Relaxed surfaces of LuCuO3 (Pnma)

Miller indices refer to the conventional cell with roughly a = 5.8 Å, b = 7.1 Å, c = 5.1 Å. A slab's termination, or an adsorbate's site, needn't be the most stable one. Unless it was free, the lattice is the bulk crystal's, which may come from another functional.

A (301) slab (24 Cu, 24 Lu and 72 O atoms), relaxed in r2SCAN+U with the first 47 atoms held:
120
Lattice="6.8694 0 0 0 16.59 0 0 0 26.91" pbc="T T F"
O 1.717 11.52 11.432
O 3.795 0.027 11.511
O 6.509 0.027 11.511
Lu 1.717 9.284 11.577
Lu 1.717 1.212 11.666
O 0.361 13.787 11.673
O 3.074 13.787 11.673
O 1.717 4.46 11.926
O 5.152 2.986 12.028
Cu 0 3.723 11.977
Cu 3.435 3.723 11.977
Cu 0 12.018 11.977
Cu 3.435 12.018 11.977
Lu 5.152 6.234 12.288
O 3.795 10.249 12.281
O 6.509 10.249 12.281
O 0.361 7.419 12.443
O 3.074 7.419 12.443
Lu 5.152 14.752 12.377
O 5.152 12.517 12.522
O 1.717 16.288 13.338
O 3.795 4.795 13.417
O 6.509 4.795 13.417
Lu 1.717 14.052 13.483
O 0.361 1.965 13.579
O 3.074 1.965 13.579
Lu 1.717 5.98 13.572
O 1.717 9.228 13.832
Cu 0 0.196 13.883
Cu 3.435 0.196 13.883
O 5.152 7.754 13.934
Cu 0 8.491 13.883
Cu 3.435 8.491 13.883
Lu 5.152 11.002 14.194
O 3.795 15.017 14.187
O 6.509 15.017 14.187
Lu 5.152 2.93 14.283
O 0.361 12.187 14.349
O 3.074 12.187 14.349
O 5.152 0.695 14.428
O 1.717 4.466 15.244
O 3.795 9.563 15.323
O 6.509 9.563 15.323
Lu 1.717 2.23 15.389
O 0.361 6.733 15.485
O 3.074 6.733 15.485
Lu 1.717 10.748 15.478
O 1.717 1.891 7.387
O 0.228 4.206 7.976
O 3.207 4.206 7.976
Lu 1.717 16.354 7.984
Cu 0.055 2.374 8.068
Cu 3.38 2.374 8.068
O 5.152 10.068 8.193
O 1.717 11.238 8.182
Cu 0.065 10.53 8.397
Cu 3.369 10.53 8.397
O 3.635 0.625 8.54
O 6.669 0.625 8.54
O 5.152 2.729 8.611
O 0.312 14.421 8.566
O 3.123 14.421 8.566
Lu 5.152 4.812 8.733
Lu 5.152 13.356 8.708
O 1.717 6.756 9.43
Lu 1.717 4.515 9.598
O 3.797 11.92 9.63
O 6.507 11.92 9.63
Lu 1.717 12.974 9.701
O 0.307 9.081 9.828
O 3.127 9.081 9.828
Cu 0.035 7.277 9.999
Cu 3.4 7.277 9.999
Cu 3.441 15.51 10.084
Cu 6.864 15.51 10.084
O 1.717 16.192 10.094
O 5.152 14.808 10.173
Lu 5.152 1.432 10.368
O 3.78 5.514 10.36
O 6.524 5.514 10.36
O 0.346 2.634 10.545
O 3.089 2.634 10.545
O 5.152 7.717 10.535
Lu 5.152 9.929 10.511
O 1.717 13.994 15.675
Cu 0.008 4.978 15.784
Cu 3.427 4.978 15.784
O 5.152 12.596 15.761
Cu 0.008 13.277 15.777
Cu 3.426 13.277 15.777
O 3.796 3.196 16.081
O 6.508 3.196 16.081
Lu 5.152 15.843 16.208
O 5.152 5.496 16.26
Lu 5.152 7.746 16.252
O 0.333 0.33 16.378
O 3.102 0.33 16.378
O 1.717 9.33 17.224
Lu 1.717 15.413 17.161
O 0.232 11.56 17.282
O 3.203 11.56 17.282
O 3.743 14.347 17.289
O 6.561 14.347 17.289
Lu 1.717 6.995 17.351
O 1.717 2.128 17.628
Cu 3.483 1.497 17.791
Cu 6.821 1.497 17.791
Cu 3.457 9.807 17.771
Cu 6.847 9.807 17.771
O 5.152 0.718 17.905
O 3.682 8.024 17.898
O 6.622 8.024 17.898
Lu 5.152 12.402 17.86
Lu 5.152 4.087 17.961
O 0.315 5.289 18.116
O 3.119 5.289 18.116
O 5.152 10.302 18.417
Lu 1.717 3.891 18.85
O 3.688 2.798 19.042
O 6.616 2.798 19.042
